Relaxed structures: Pnma GeS(100) on P63/m Sr3GaN3(10-11)

4 cells of GeS(100) on 1 of Sr3GaN3(10-11), with [010] along [1-210]; the film is strained by +4.8% and −3.8% in the plane and +0.1% along its normal. The learned potential PET-MAD placed the film on the substrate, for up to three pairs of terminations. DFT then relaxed up to 6 Å on each side of the interface, with the rest of the substrate held and the rest of the film rigid, and the same atoms of each slab alone.

The interface (12 Ga, 40 Ge, 36 N, 40 S and 36 Sr atoms), relaxed in r2SCAN+rVV10:
164
Lattice="7.5487 0 0 3.7743 8.4798 0 0 0 64" pbc="T T F"
Sr 6.054 6.055 6.847
Sr 4.754 2.352 7.398
N 8.329 6.589 7.369
Sr 10.518 7.621 8.22
N 2.797 3.25 8.28
Ga 7.531 7.949 8.342
N 5.622 7.913 8.426
N 5.725 4.345 8.697
Sr 8.413 4.584 8.934
Ga 3.851 4.56 9.036
N 4.908 0.677 9.253
Sr 2.267 1.467 9.921
N 3.062 5.915 10.107
Sr 5.477 6.455 10.597
Sr 5.911 2.544 10.816
N 8.328 3.126 11.33
Sr 8.925 7.496 11.423
N 6.449 8.335 12.116
Sr 2.977 4.337 12.316
Ga 7.549 4.46 12.418
N 5.646 4.592 12.526
N 5.677 0.929 13.003
Ga 3.774 1.06 13.111
Sr 0.797 1.183 13.213
N 8.648 5.665 13.413
Sr 6.198 6.51 14.111
N 2.971 2.397 14.216
Sr 5.401 2.986 14.703
Sr 9.696 7.574 14.99
N 4.578 8.164 15.477
Sr 8.899 4.051 15.582
N 6.449 4.895 16.28
Sr 2.977 0.897 16.48
Ga 7.549 1.02 16.581
N 5.646 1.152 16.69
N 9.452 5.968 17.166
Ga 7.549 6.1 17.275
Sr 4.571 6.223 17.377
N 1.099 2.225 17.577
Sr 6.198 3.07 18.274
N 6.745 7.436 18.379
Sr 9.176 8.026 18.867
Sr 2.147 4.134 19.154
N 4.578 4.724 19.641
Sr 1.35 0.611 19.746
N 6.449 1.455 20.444
Sr 6.752 5.937 20.643
Ga 3.774 6.06 20.745
N 9.42 6.192 20.854
N 1.903 2.529 21.33
Ga 7.549 2.66 21.439
Sr 4.571 2.783 21.541
N 4.874 7.265 21.74
Sr 9.973 8.109 22.438
N 6.745 3.996 22.543
Sr 9.176 4.586 23.03
Sr 2.147 0.694 23.317
N 4.578 1.284 23.805
Sr 5.125 5.651 23.91
N 10.224 6.495 24.607
Sr 6.752 2.497 24.807
Ga 3.774 2.62 24.909
N 1.871 2.752 25.017
N 5.677 7.568 25.494
Ga 3.774 7.7 25.603
Sr 8.346 7.823 25.704
N 4.863 3.824 25.889
Sr 2.398 4.662 26.591
N 6.759 0.547 26.704
Sr 1.64 1.13 27.228
Sr 5.846 5.746 27.399
N 8.286 6.197 27.972
Sr 5.25 2.234 28.062
N 2.55 3.069 28.826
Ga 7.468 7.612 28.971
Sr 10.45 7.591 29.055
N 5.59 7.811 29.229
N 5.602 4.319 29.532
N 4.766 0.458 29.668
Ga 3.762 4.191 29.686
Sr 8.18 4.437 29.811
Sr 2.801 1.325 30.741
N 2.943 5.517 30.82
Sr 5.39 6.237 31.2
Ge 2.407 5.212 32.508
Ge 5.728 0.37 33.279
S 7.537 2.407 33.388
S 3.901 2.455 33.426
Ge 5.769 3.946 33.35
S 7.541 6.88 33.46
Ge 5.749 8.455 33.545
S 3.819 6.93 33.739
S 5.732 4.554 35.639
S 1.946 0.512 35.748
S 5.689 0.504 35.658
S 9.477 4.65 35.716
Ge 3.832 2.126 35.839
Ge 7.586 2.132 35.794
Ge 7.667 6.17 35.857
Ge 3.742 6.101 36.087
Ge 1.96 3.048 38.57
Ge 5.734 3.048 38.57
Ge 5.734 7.288 38.57
Ge 9.509 7.288 38.57
S 3.844 0.383 38.84
S 7.618 0.383 38.84
S 3.844 4.622 38.84
S 7.618 4.622 38.84
S 1.959 2.503 40.925
S 5.734 2.503 40.925
S 5.734 6.743 40.925
S 9.508 6.743 40.925
Ge 3.842 0.929 41.195
Ge 7.616 0.929 41.195
Ge 3.842 5.169 41.195
Ge 7.616 5.169 41.195
Ge 1.951 4.19 43.834
Ge 5.725 4.19 43.834
Ge 5.725 8.43 43.834
Ge 9.5 8.43 43.834
S 3.843 2.615 44.107
S 7.617 2.615 44.107
S 3.843 6.854 44.107
S 7.617 6.854 44.107
S 1.957 0.495 46.187
S 5.731 0.495 46.187
S 5.731 4.735 46.187
S 9.506 4.735 46.187
Ge 3.847 2.071 46.462
Ge 7.621 2.071 46.462
Ge 3.847 6.311 46.462
Ge 7.621 6.311 46.462
Ge 1.96 3.048 49.098
Ge 5.734 3.048 49.098
Ge 5.734 7.288 49.098
Ge 9.509 7.288 49.098
S 3.844 0.383 49.369
S 7.618 0.383 49.369
S 3.844 4.622 49.369
S 7.618 4.622 49.369
S 1.959 2.503 51.453
S 5.734 2.503 51.453
S 5.734 6.743 51.453
S 9.508 6.743 51.453
Ge 3.842 0.929 51.724
Ge 7.616 0.929 51.724
Ge 3.842 5.169 51.724
Ge 7.616 5.169 51.724
Ge 1.946 4.238 54.468
Ge 5.72 4.238 54.468
Ge 5.72 8.478 54.468
Ge 9.494 8.478 54.468
S 3.839 2.658 54.74
S 7.613 2.658 54.74
S 3.839 6.898 54.74
S 7.613 6.898 54.74
S 1.95 0.551 56.794
S 5.724 0.551 56.794
S 5.724 4.791 56.794
S 9.499 4.791 56.794
Ge 3.837 2.136 57.072
Ge 7.611 2.136 57.072
Ge 3.837 6.376 57.072
Ge 7.611 6.376 57.072

The slab of P63/m Sr3GaN3(10-11) alone (12 Ga, 36 N and 36 Sr atoms), relaxed in r2SCAN+rVV10:
84
Lattice="7.5487 0 0 3.7743 8.4798 0 0 0 38.4" pbc="T T F"
Sr 6.054 6.055 7.039
Sr 4.754 2.352 7.59
N 8.329 6.589 7.561
Sr 10.518 7.621 8.412
N 2.797 3.25 8.473
Ga 7.531 7.949 8.534
N 5.622 7.913 8.618
N 5.725 4.345 8.889
Sr 8.413 4.584 9.126
Ga 3.851 4.56 9.228
N 4.908 0.677 9.445
Sr 2.267 1.467 10.114
N 3.062 5.915 10.299
Sr 5.477 6.455 10.789
Sr 5.911 2.544 11.008
N 8.328 3.126 11.522
Sr 8.925 7.496 11.615
N 6.449 8.335 12.308
Sr 2.977 4.337 12.508
Ga 7.549 4.46 12.61
N 5.646 4.592 12.718
N 5.677 0.929 13.195
Ga 3.774 1.06 13.304
Sr 0.797 1.183 13.405
N 8.648 5.665 13.605
Sr 6.198 6.51 14.303
N 2.971 2.397 14.408
Sr 5.401 2.986 14.895
Sr 9.696 7.574 15.182
N 4.578 8.164 15.669
Sr 8.899 4.051 15.774
N 6.449 4.895 16.472
Sr 2.977 0.897 16.672
Ga 7.549 1.02 16.773
N 5.646 1.152 16.882
N 9.452 5.968 17.359
Ga 7.549 6.1 17.467
Sr 4.571 6.223 17.569
N 1.099 2.225 17.769
Sr 6.198 3.07 18.467
N 6.745 7.436 18.572
Sr 9.176 8.026 19.059
Sr 2.147 4.134 19.346
N 4.578 4.724 19.833
Sr 1.35 0.611 19.938
N 6.449 1.455 20.636
Sr 6.752 5.937 20.835
Ga 3.774 6.06 20.937
N 9.42 6.192 21.046
N 1.903 2.529 21.523
Ga 7.549 2.66 21.631
Sr 4.571 2.783 21.733
N 4.874 7.265 21.933
Sr 9.973 8.109 22.63
N 6.745 3.996 22.735
Sr 9.176 4.586 23.223
Sr 2.147 0.694 23.51
N 4.578 1.284 23.997
Sr 5.125 5.651 24.102
N 10.224 6.495 24.8
Sr 6.752 2.497 24.999
Ga 3.774 2.62 25.101
N 1.871 2.752 25.21
N 5.677 7.568 25.686
Ga 3.774 7.7 25.795
Sr 8.346 7.823 25.897
N 4.865 3.824 26.085
Sr 2.411 4.666 26.779
N 6.765 0.556 26.885
Sr 1.646 1.134 27.38
Sr 5.836 5.717 27.611
N 8.26 6.247 28.105
Sr 5.282 2.23 28.284
N 2.639 2.997 28.964
Ga 7.463 7.592 29.184
Sr 10.449 7.596 29.254
N 5.588 7.802 29.519
N 5.697 4.26 29.79
N 4.739 0.444 29.919
Ga 3.785 4.207 29.876
Sr 8.35 4.54 29.978
Sr 2.773 1.326 30.802
N 2.981 5.585 30.829
Sr 5.254 6.114 31.356

The strained slab of Pnma GeS(100) alone (40 Ge and 40 S atoms), relaxed in r2SCAN+rVV10:
80
Lattice="7.5487 0 0 3.7743 8.4798 0 0 0 38.4" pbc="T T F"
Ge 1.986 0.003 7.314
Ge 5.76 0.005 7.312
Ge 1.985 4.243 7.314
Ge 5.76 4.242 7.314
S 3.875 2.663 7.572
S 7.65 2.662 7.572
S 3.876 6.904 7.573
S 7.651 6.903 7.575
S 1.99 0.533 9.643
S 5.763 0.533 9.643
S 5.763 4.773 9.644
S 9.538 4.773 9.644
Ge 3.874 2.113 9.912
Ge 7.647 2.113 9.912
Ge 3.873 6.353 9.912
Ge 7.648 6.353 9.914
Ge 2.001 3.048 12.621
Ge 5.775 3.048 12.621
Ge 5.775 7.288 12.621
Ge 9.549 7.288 12.621
S 3.884 0.382 12.891
S 7.659 0.382 12.891
S 3.884 4.622 12.891
S 7.659 4.622 12.891
S 2 2.502 14.976
S 5.774 2.502 14.976
S 5.774 6.742 14.976
S 9.549 6.742 14.976
Ge 3.882 0.928 15.246
Ge 7.657 0.928 15.246
Ge 3.882 5.168 15.246
Ge 7.657 5.168 15.246
Ge 1.992 4.189 17.885
Ge 5.766 4.189 17.885
Ge 5.766 8.429 17.885
Ge 9.54 8.429 17.885
S 3.884 2.614 18.158
S 7.658 2.614 18.158
S 3.884 6.854 18.158
S 7.658 6.854 18.158
S 1.998 0.494 20.238
S 5.772 0.494 20.238
S 5.772 4.734 20.238
S 9.546 4.734 20.238
Ge 3.888 2.071 20.513
Ge 7.662 2.071 20.513
Ge 3.888 6.311 20.513
Ge 7.662 6.311 20.513
Ge 2.001 3.048 23.149
Ge 5.775 3.048 23.149
Ge 5.775 7.288 23.149
Ge 9.549 7.288 23.149
S 3.884 0.382 23.42
S 7.659 0.382 23.42
S 3.884 4.622 23.42
S 7.659 4.622 23.42
S 2 2.502 25.504
S 5.774 2.502 25.504
S 5.774 6.742 25.504
S 9.549 6.742 25.504
Ge 3.882 0.928 25.775
Ge 7.657 0.928 25.775
Ge 3.882 5.168 25.775
Ge 7.657 5.168 25.775
Ge 1.986 4.237 28.519
Ge 5.761 4.237 28.519
Ge 5.761 8.477 28.519
Ge 9.535 8.477 28.519
S 3.88 2.658 28.791
S 7.654 2.658 28.791
S 3.88 6.897 28.791
S 7.654 6.897 28.791
S 1.991 0.551 30.845
S 5.765 0.551 30.845
S 5.765 4.791 30.845
S 9.539 4.791 30.845
Ge 3.878 2.136 31.123
Ge 7.652 2.136 31.123
Ge 3.878 6.376 31.123
Ge 7.652 6.376 31.123
